Relaxed point defects in TiRu (Pm-3m)

Each is one defect in a periodic cell, named by the atoms that it adds and removes. Nearby atoms may have rearranged, and its site needn't be the most stable one. Unless it was free, the lattice is the bulk crystal's, which may come from another functional.

Pb in place of one Ti atom (PbRu32Ti31), relaxed in r2SCAN:
64
Lattice="6.1326 -6.1326 -6.1326 6.1326 6.1326 -6.1326 6.1326 6.1326 6.1326" pbc="T T T"
Ti 9.185 0 -9.185
Ru 7.664 -1.528 -7.664
Ru 7.664 1.528 -7.664
Ru 10.734 1.531 -7.661
Ti 6.133 -3.063 -6.133
Ti 6.133 0 -6.133
Ti 9.199 0 -6.133
Ti 6.133 3.063 -6.133
Ti 9.213 3.053 -6.133
Ti 12.265 3.066 -6.133
Ru 4.556 -4.556 -4.556
Ru 4.601 -1.528 -4.601
Ru 7.664 -1.528 -4.601
Ru 4.601 1.528 -4.601
Ru 7.664 1.528 -4.601
Ru 10.734 1.531 -4.604
Ru 4.556 4.556 -4.556
Ru 7.709 4.556 -4.556
Ru 10.737 4.601 -4.601
Ru 13.793 4.601 -4.601
Ti 3.066 -3.066 -3.066
Ti 6.133 -3.053 -3.053
Ti 3.08 0 -3.08
Ti 6.133 0 -3.066
Ti 9.185 0 -3.08
Ti 3.066 3.066 -3.066
Ti 6.133 3.053 -3.053
Ti 9.199 3.066 -3.066
Ti 12.265 3.08 -3.08
Ti 6.133 6.133 -3.063
Ti 9.213 6.133 -3.053
Ti 12.265 6.133 -3.066
Ru 1.576 -1.576 -1.576
Ru 1.576 1.576 -1.576
Ru 10.689 1.576 -1.576
Ru 4.604 -1.531 -1.531
Ru 7.661 -1.531 -1.531
Ru 4.604 1.531 -1.531
Ru 7.661 1.531 -1.531
Ru 4.601 4.601 -1.528
Ru 7.664 4.601 -1.528
Ru 10.734 4.604 -1.531
Ru 7.664 7.664 -1.528
Ru 10.734 7.661 -1.531
Pb 0 0 0
Ti 3.07 0 0
Ti 6.133 0 0
Ti 9.195 0 0
Ti 3.08 3.08 0
Ti 6.133 3.066 0
Ti 9.185 3.08 0
Ti 6.133 6.133 0
Ti 9.199 6.133 0
Ti 9.185 9.185 0
Ru 4.604 1.531 1.531
Ru 7.661 1.531 1.531
Ru 4.601 4.601 1.528
Ru 7.664 4.601 1.528
Ru 7.664 7.664 1.528
Ru 1.576 1.576 1.576
Ti 3.066 3.066 3.066
Ti 6.133 3.053 3.053
Ti 6.133 6.133 3.063
Ru 4.556 4.556 4.556

Pb in place of one Ru atom (PbRu31Ti32), relaxed in r2SCAN:
64
Lattice="6.1326 -6.1326 -6.1326 6.1326 6.1326 -6.1326 6.1326 6.1326 6.1326" pbc="T T T"
Ru 7.666 1.533 -7.666
Ru 10.721 1.533 -7.654
Ti 6.133 0.016 -6.132
Ti 9.198 0.016 -6.132
Ti 6.133 3.051 -6.132
Ti 9.198 3.051 -6.132
Ti 12.266 3.066 -6.117
Ru 7.666 -1.523 -4.599
Ru 4.599 1.533 -4.599
Ru 7.666 1.533 -4.599
Ru 10.732 1.533 -4.599
Ru 7.666 4.589 -4.599
Ru 10.743 4.588 -4.599
Ru 13.798 4.599 -4.599
Ti 6.133 0.016 -3.067
Ti 9.198 0.016 -3.067
Ti 6.133 3.051 -3.067
Ti 9.198 3.051 -3.067
Ti 12.266 3.066 -3.082
Ti 12.281 6.133 -3.067
Ti 15.316 6.133 -3.067
Ti 6.071 -3.004 -3.004
Ti 6.071 6.071 -3.004
Ti 9.261 6.071 -3.004
Ru 4.599 -1.533 -1.533
Ru 7.666 -1.522 -1.522
Ru 4.611 1.533 -1.544
Ru 7.666 1.533 -1.533
Ru 10.721 1.533 -1.544
Ru 4.599 4.599 -1.533
Ru 7.666 4.588 -1.522
Ru 10.732 4.599 -1.533
Ru 13.798 4.611 -1.544
Ru 7.666 7.666 -1.523
Ru 10.743 7.666 -1.522
Ti 3.128 -0.062 -0.062
Ti 3.128 3.128 -0.062
Ti 12.203 3.128 -0.062
Ti 6.148 0.001 0.001
Ti 9.183 0.001 0.001
Ti 6.148 3.066 0.001
Ti 9.183 3.066 0.001
Ti 6.133 6.133 0.016
Ti 9.198 6.133 0.016
Ti 9.198 9.198 0.016
Pb 1.533 1.533 1.533
Ru 4.61 1.533 1.533
Ru 7.666 1.533 1.533
Ru 10.721 1.533 1.533
Ru 4.611 4.611 1.533
Ru 7.666 4.599 1.533
Ru 10.721 4.611 1.533
Ru 7.666 7.666 1.533
Ru 10.721 10.721 1.533
Ti 3.128 3.128 3.128
Ti 6.148 3.066 3.066
Ti 9.183 3.066 3.066
Ti 6.133 6.133 3.051
Ti 9.198 6.133 3.051
Ti 9.198 9.198 3.051
Ru 4.599 4.599 4.599
Ru 7.666 4.588 4.588
Ru 7.666 7.666 4.589
Ti 6.071 6.071 6.071
